Relaxed structures: P-3m1 MgCl2(0001) on P-4m2 InGaSb2(112) [zincblende (110)]

10 cells of MgCl2(0001) on 2 of InGaSb2(112), with [1-100] along [1-10]; the film is strained by +0.4% and −0.8% in the plane and −0.2% along its normal. The learned potential PET-MAD placed the film on the substrate, for up to three pairs of terminations. DFT then relaxed up to 6 Å on each side of the interface, with the rest of the substrate held and the rest of the film rigid, and the same atoms of each slab alone.

The interface (80 Cl, 20 Ga, 20 In, 40 Mg and 40 Sb atoms), relaxed in r2SCAN+rVV10:
200
Lattice="6.2857 0 0 0 17.9242 0 0 0 57.6" pbc="T T F"
Sb 1.496 8.559 6.648
Sb 1.496 17.521 6.648
Sb 1.278 4.318 6.798
Sb 1.278 13.28 6.798
In 2.678 1.993 7.49
In 2.678 10.956 7.49
Ga 2.702 6.405 7.554
Ga 2.702 15.367 7.554
In 0.081 8.692 9.123
In 0.081 17.654 9.123
Ga 0.04 4.2 9.172
Sb 4.767 6.367 9.177
Ga 0.04 13.162 9.172
Sb 4.767 15.329 9.177
Sb 4.758 2.045 9.333
Sb 4.758 11.007 9.333
Sb 1.571 4.149 11.385
Sb 1.571 13.111 11.385
Ga 3.143 1.987 11.463
In 3.143 6.468 11.463
Sb 1.571 8.787 11.54
Ga 3.143 10.949 11.463
In 3.143 15.43 11.463
Sb 1.571 17.749 11.54
Sb 4.714 1.944 13.626
Sb 4.714 10.906 13.626
In 0 4.263 13.703
Ga 0 8.745 13.703
In 0 13.226 13.703
Ga 0 17.707 13.703
Sb 4.714 6.583 13.78
Sb 4.714 15.545 13.78
In 3.143 2.059 15.943
Ga 3.143 6.54 15.943
Sb 1.571 8.702 15.866
In 3.143 11.021 15.943
Ga 3.143 15.502 15.943
Sb 1.571 17.664 15.866
Sb 1.571 4.378 16.021
Sb 1.571 13.341 16.021
Sb 4.714 6.498 18.106
Sb 4.714 15.46 18.106
Ga 0 4.336 18.183
In 0 8.817 18.183
Ga 0 13.298 18.183
In 0 17.779 18.183
Sb 4.714 2.174 18.261
Sb 4.714 11.136 18.261
Sb 1.571 4.294 20.346
Sb 1.571 13.256 20.346
Ga 3.143 2.132 20.424
In 3.143 6.613 20.424
Ga 3.143 11.094 20.424
In 3.143 15.575 20.424
Sb 1.571 8.932 20.501
Sb 1.571 17.894 20.501
Sb 4.672 2.057 22.62
In 6.268 4.36 22.641
Ga 6.28 8.88 22.64
Sb 4.675 11.018 22.616
In 6.267 13.324 22.639
Ga 6.28 17.845 22.642
Sb 4.725 6.705 22.741
Sb 4.725 15.669 22.74
Sb 1.592 8.799 24.794
Sb 1.586 17.762 24.801
Sb 1.618 4.49 24.928
Ga 3.181 6.659 24.929
Sb 1.626 13.45 24.92
Ga 3.182 15.624 24.928
In 3.188 2.147 25.031
In 3.193 11.11 25.027
Ga 5.858 13.406 26.549
Ga 5.846 4.456 26.557
In 5.82 8.847 26.665
In 5.814 17.812 26.678
Sb 4.383 6.528 27.311
Sb 4.396 15.474 27.3
Sb 4.63 2.302 27.462
Sb 4.637 11.256 27.456
Cl 2.975 8.623 30.745
Cl 2.944 1.434 30.796
Cl 6.123 3.244 30.788
Cl 2.969 5.017 30.764
Cl 6.14 6.825 30.763
Cl 6.131 10.403 30.784
Cl 2.948 12.216 30.788
Cl 6.1 13.991 30.77
Cl 2.937 15.794 30.804
Cl 6.094 17.581 30.769
Mg 4.014 3.239 32.142
Mg 4.027 6.823 32.109
Mg 4.017 10.41 32.13
Mg 4.003 13.996 32.149
Mg 0.868 1.445 32.165
Mg 0.888 5.032 32.155
Mg 0.891 8.615 32.15
Mg 0.873 12.205 32.162
Mg 0.858 15.785 32.157
Mg 3.997 17.579 32.162
Cl 5.059 1.448 33.525
Cl 1.929 3.241 33.534
Cl 5.069 5.04 33.508
Cl 1.945 6.827 33.513
Cl 5.069 8.611 33.502
Cl 1.935 10.404 33.525
Cl 5.061 12.199 33.518
Cl 1.911 13.995 33.538
Cl 5.056 15.786 33.526
Cl 1.902 17.578 33.543
Cl 2.989 1.445 36.616
Cl 6.131 3.237 36.616
Cl 2.989 5.029 36.616
Cl 6.131 6.822 36.616
Cl 2.989 8.614 36.616
Cl 6.131 10.407 36.616
Cl 2.989 12.199 36.616
Cl 6.131 13.992 36.616
Cl 2.989 15.784 36.616
Cl 6.131 17.576 36.616
Mg 0.896 1.445 37.984
Mg 4.039 3.238 37.984
Mg 0.896 5.03 37.984
Mg 4.039 6.822 37.984
Mg 0.896 8.615 37.984
Mg 4.039 10.407 37.984
Mg 0.896 12.2 37.984
Mg 4.039 13.992 37.984
Mg 0.896 15.785 37.984
Mg 4.039 17.577 37.984
Cl 5.088 1.444 39.352
Cl 1.945 3.237 39.352
Cl 5.088 5.029 39.352
Cl 1.945 6.822 39.352
Cl 5.088 8.614 39.352
Cl 1.945 10.407 39.352
Cl 5.088 12.199 39.352
Cl 1.945 13.992 39.352
Cl 5.088 15.784 39.352
Cl 1.945 17.576 39.352
Cl 2.989 1.445 42.451
Cl 6.131 3.237 42.451
Cl 2.989 5.029 42.451
Cl 6.131 6.822 42.451
Cl 2.989 8.614 42.451
Cl 6.131 10.407 42.451
Cl 2.989 12.199 42.451
Cl 6.131 13.992 42.451
Cl 2.989 15.784 42.451
Cl 6.131 17.576 42.451
Mg 0.896 1.445 43.819
Mg 4.039 3.238 43.819
Mg 0.896 5.03 43.819
Mg 4.039 6.822 43.819
Mg 0.896 8.615 43.819
Mg 4.039 10.407 43.819
Mg 0.896 12.2 43.819
Mg 4.039 13.992 43.819
Mg 0.896 15.785 43.819
Mg 4.039 17.577 43.819
Cl 5.088 1.444 45.187
Cl 1.945 3.237 45.187
Cl 5.088 5.029 45.187
Cl 1.945 6.822 45.187
Cl 5.088 8.614 45.187
Cl 1.945 10.407 45.187
Cl 5.088 12.199 45.187
Cl 1.945 13.992 45.187
Cl 5.088 15.784 45.187
Cl 1.945 17.576 45.187
Cl 3.008 1.447 48.254
Cl 6.151 3.239 48.254
Cl 3.008 5.032 48.254
Cl 6.151 6.824 48.254
Cl 3.008 8.617 48.254
Cl 6.151 10.409 48.254
Cl 3.008 12.201 48.254
Cl 6.151 13.994 48.254
Cl 3.008 15.786 48.254
Cl 6.151 17.579 48.254
Mg 0.914 1.448 49.621
Mg 4.057 3.241 49.621
Mg 0.914 5.033 49.621
Mg 4.057 6.825 49.621
Mg 0.914 8.618 49.621
Mg 4.057 10.41 49.621
Mg 0.914 12.203 49.621
Mg 4.057 13.995 49.621
Mg 0.914 15.788 49.621
Mg 4.057 17.58 49.621
Cl 5.107 1.447 50.998
Cl 1.964 3.239 50.998
Cl 5.107 5.032 50.998
Cl 1.964 6.824 50.998
Cl 5.107 8.616 50.998
Cl 1.964 10.409 50.998
Cl 5.107 12.201 50.998
Cl 1.964 13.994 50.998
Cl 5.107 15.786 50.998
Cl 1.964 17.578 50.998

The strained slab of P-3m1 MgCl2(0001) alone (80 Cl and 40 Mg atoms), relaxed in r2SCAN+rVV10:
120
Lattice="6.2857 0 0 0 17.9242 0 0 0 33.6" pbc="T T F"
Cl 2.974 1.44 6.693
Cl 6.117 3.232 6.693
Cl 2.974 5.025 6.693
Cl 6.117 6.817 6.693
Cl 2.974 8.61 6.693
Cl 6.117 10.402 6.693
Cl 2.974 12.194 6.693
Cl 6.117 13.987 6.693
Cl 2.974 15.779 6.693
Cl 6.117 17.572 6.693
Mg 0.88 1.442 8.073
Mg 4.023 3.235 8.073
Mg 0.88 5.027 8.073
Mg 4.023 6.819 8.073
Mg 0.88 8.612 8.073
Mg 4.023 10.404 8.073
Mg 0.88 12.197 8.073
Mg 4.023 13.989 8.073
Mg 0.88 15.781 8.073
Mg 4.023 17.574 8.073
Cl 5.074 1.442 9.439
Cl 1.931 3.234 9.439
Cl 5.074 5.026 9.439
Cl 1.931 6.819 9.439
Cl 5.074 8.611 9.439
Cl 1.931 10.404 9.439
Cl 5.074 12.196 9.439
Cl 1.931 13.989 9.439
Cl 5.074 15.781 9.439
Cl 1.931 17.573 9.439
Cl 2.993 1.439 12.525
Cl 6.136 3.232 12.525
Cl 2.993 5.024 12.525
Cl 6.136 6.816 12.525
Cl 2.993 8.609 12.525
Cl 6.136 10.401 12.525
Cl 2.993 12.194 12.525
Cl 6.136 13.986 12.525
Cl 2.993 15.779 12.525
Cl 6.136 17.571 12.525
Mg 0.9 1.44 13.893
Mg 4.043 3.232 13.893
Mg 0.9 5.025 13.893
Mg 4.043 6.817 13.893
Mg 0.9 8.61 13.893
Mg 4.043 10.402 13.893
Mg 0.9 12.194 13.893
Mg 4.043 13.987 13.893
Mg 0.9 15.779 13.893
Mg 4.043 17.572 13.893
Cl 5.092 1.439 15.261
Cl 1.949 3.232 15.261
Cl 5.092 5.024 15.261
Cl 1.949 6.816 15.261
Cl 5.092 8.609 15.261
Cl 1.949 10.401 15.261
Cl 5.092 12.194 15.261
Cl 1.949 13.986 15.261
Cl 5.092 15.778 15.261
Cl 1.949 17.571 15.261
Cl 2.993 1.439 18.36
Cl 6.136 3.232 18.36
Cl 2.993 5.024 18.36
Cl 6.136 6.816 18.36
Cl 2.993 8.609 18.36
Cl 6.136 10.401 18.36
Cl 2.993 12.194 18.36
Cl 6.136 13.986 18.36
Cl 2.993 15.779 18.36
Cl 6.136 17.571 18.36
Mg 0.9 1.44 19.728
Mg 4.043 3.232 19.728
Mg 0.9 5.025 19.728
Mg 4.043 6.817 19.728
Mg 0.9 8.61 19.728
Mg 4.043 10.402 19.728
Mg 0.9 12.194 19.728
Mg 4.043 13.987 19.728
Mg 0.9 15.779 19.728
Mg 4.043 17.572 19.728
Cl 5.092 1.439 21.096
Cl 1.949 3.232 21.096
Cl 5.092 5.024 21.096
Cl 1.949 6.816 21.096
Cl 5.092 8.609 21.096
Cl 1.949 10.401 21.096
Cl 5.092 12.194 21.096
Cl 1.949 13.986 21.096
Cl 5.092 15.778 21.096
Cl 1.949 17.571 21.096
Cl 3.012 1.442 24.163
Cl 6.155 3.234 24.163
Cl 3.012 5.026 24.163
Cl 6.155 6.819 24.163
Cl 3.012 8.611 24.163
Cl 6.155 10.404 24.163
Cl 3.012 12.196 24.163
Cl 6.155 13.988 24.163
Cl 3.012 15.781 24.163
Cl 6.155 17.573 24.163
Mg 0.918 1.443 25.53
Mg 4.061 3.235 25.53
Mg 0.918 5.028 25.53
Mg 4.061 6.82 25.53
Mg 0.918 8.613 25.53
Mg 4.061 10.405 25.53
Mg 0.918 12.197 25.53
Mg 4.061 13.99 25.53
Mg 0.918 15.782 25.53
Mg 4.061 17.575 25.53
Cl 5.111 1.441 26.907
Cl 1.969 3.234 26.907
Cl 5.111 5.026 26.907
Cl 1.969 6.819 26.907
Cl 5.111 8.611 26.907
Cl 1.969 10.403 26.907
Cl 5.111 12.196 26.907
Cl 1.969 13.988 26.907
Cl 5.111 15.781 26.907
Cl 1.969 17.573 26.907
